Relaxed crystal structures

Hf5Pd3 (P63/mcm), relaxed in r2SCAN:
{"group": "P6_3/mcm", "cell": {"a": 8.174, "c": 5.344}, "sites": [["Hf", "4d", "1/3", "2/3", 0], ["Hf", "6g", 0.243, 0, 0.25], ["Pd", "6g", 0.601, 0, 0.25]]}

Hf5Pd14 (P4/m), relaxed in r2SCAN:
{"group": "P4/m", "cell": {"a": 8.825, "c": 3.986}, "sites": [["Hf", "1c", 0.5, 0.5, 0], ["Hf", "4j", 0.0978, 0.2913, 0], ["Pd", "4j", 0.402, 0.1986, 0], ["Pd", "4k", 0.1994, 0.0987, 0.5], ["Pd", "2f", 0, 0.5, 0.5], ["Pd", "4k", 0.6017, 0.2994, 0.5]]}

Hf2Pd3 (P4/mmm), relaxed in r2SCAN:
{"group": "P4/mmm", "cell": {"a": 4.798, "c": 11.75}, "sites": [["Pd", "1c", 0.5, 0.5, 0], ["Hf", "4i", 0, 0.5, 0.1353], ["Pd", "2g", 0, 0, 0.2421], ["Pd", "2h", 0.5, 0.5, 0.2466], ["Pd", "4i", 0, 0.5, 0.3794], ["Hf", "1b", 0, 0, 0.5], ["Hf", "1d", 0.5, 0.5, 0.5]]}

Hf8Pd11 (P4/mmm), relaxed in r2SCAN:
{"group": "P4/mmm", "cell": {"a": 4.815, "c": 14.818}, "sites": [["Pd", "1c", 0.5, 0.5, 0], ["Hf", "4i", 0, 0.5, 0.107], ["Pd", "2g", 0, 0, 0.1921], ["Pd", "2h", 0.5, 0.5, 0.1963], ["Pd", "4i", 0, 0.5, 0.3023], ["Hf", "2g", 0, 0, 0.3895], ["Hf", "2h", 0.5, 0.5, 0.3898], ["Pd", "2e", 0, 0.5, 0.5]]}

Hf2Pd3 (I4/mmm), relaxed in r2SCAN:
{"group": "I4/mmm", "cell": {"a": 3.429, "c": 14.787}, "sites": [["Pd", "2a", 0, 0, 0], ["Hf", "4e", 0, 0, 0.3899], ["Pd", "4e", 0, 0, 0.1966]]}

Hf8Pd11 (P4mm), relaxed in r2SCAN:
{"group": "P4mm", "cell": {"a": 4.814, "c": 14.815}, "sites": [["Pd", "1b", 0.5, 0.5, 0], ["Hf", "2c", 0.5, 0, 0.1115], ["Pd", "1a", 0, 0, 0.1948], ["Pd", "1b", 0.5, 0.5, 0.1983], ["Pd", "2c", 0.5, 0, 0.3029], ["Hf", "1a", 0, 0, 0.398], ["Hf", "1b", 0.5, 0.5, 0.3987], ["Pd", "2c", 0.5, 0, 0.494], ["Pd", "1a", 0, 0, 0.6002], ["Pd", "1b", 0.5, 0.5, 0.5991], ["Hf", "2c", 0.5, 0, 0.6839], ["Pd", "1a", 0, 0, 0.8011], ["Pd", "1b", 0.5, 0.5, 0.7966], ["Hf", "2c", 0.5, 0, 0.9009]]}

Hf9Pd10 (P4/mmm), relaxed in r2SCAN:
{"group": "P4/mmm", "cell": {"a": 4.854, "c": 15.183}, "sites": [["Hf", "1c", 0.5, 0.5, 0], ["Hf", "4i", 0, 0.5, 0.1181], ["Pd", "2g", 0, 0, 0.2024], ["Pd", "2h", 0.5, 0.5, 0.2038], ["Pd", "4i", 0, 0.5, 0.3088], ["Hf", "2g", 0, 0, 0.3926], ["Hf", "2h", 0.5, 0.5, 0.3932], ["Pd", "2e", 0, 0.5, 0.5]]}

HfPd (P4/mmm), relaxed in r2SCAN:
{"group": "P4/mmm", "cell": {"a": 3.404, "c": 15.751}, "sites": [["Hf", "1a", 0, 0, 0], ["Hf", "2h", 0.5, 0.5, 0.1281], ["Pd", "2g", 0, 0, 0.2122], ["Pd", "2h", 0.5, 0.5, 0.3146], ["Hf", "2g", 0, 0, 0.3961], ["Pd", "1d", 0.5, 0.5, 0.5]]}

Hf3Pd4 (R-3), relaxed in r2SCAN:
{"group": "R-3", "cell": {"a": 12.405, "c": 5.55}, "sites": [["Hf", "18f", 0.0432, 0.2186, 0.218], ["Pd", "18f", 0.266, 0.2132, 0.2953], ["Pd", "3a", 0, 0, 0], ["Pd", "3b", 0, 0, 0.5]]}

Hf8Pd11 (C2/m), relaxed in r2SCAN:
{"group": "C2/m", "cell": {"a": 9.622, "b": 9.621, "c": 7.792, "beta": 107.9}, "sites": [["Pd", "4e", 0.25, 0.25, 0], ["Pd", "2b", 0, 0.5, 0], ["Hf", "4i", 0.3013, 0, 0.2182], ["Hf", "4i", 0.8077, 0, 0.2159], ["Hf", "8j", 0.0544, 0.2464, 0.2171], ["Pd", "4i", 0.0981, 0, 0.3912], ["Pd", "4i", 0.5972, 0, 0.3895], ["Pd", "8j", 0.3485, 0.2496, 0.3938]]}
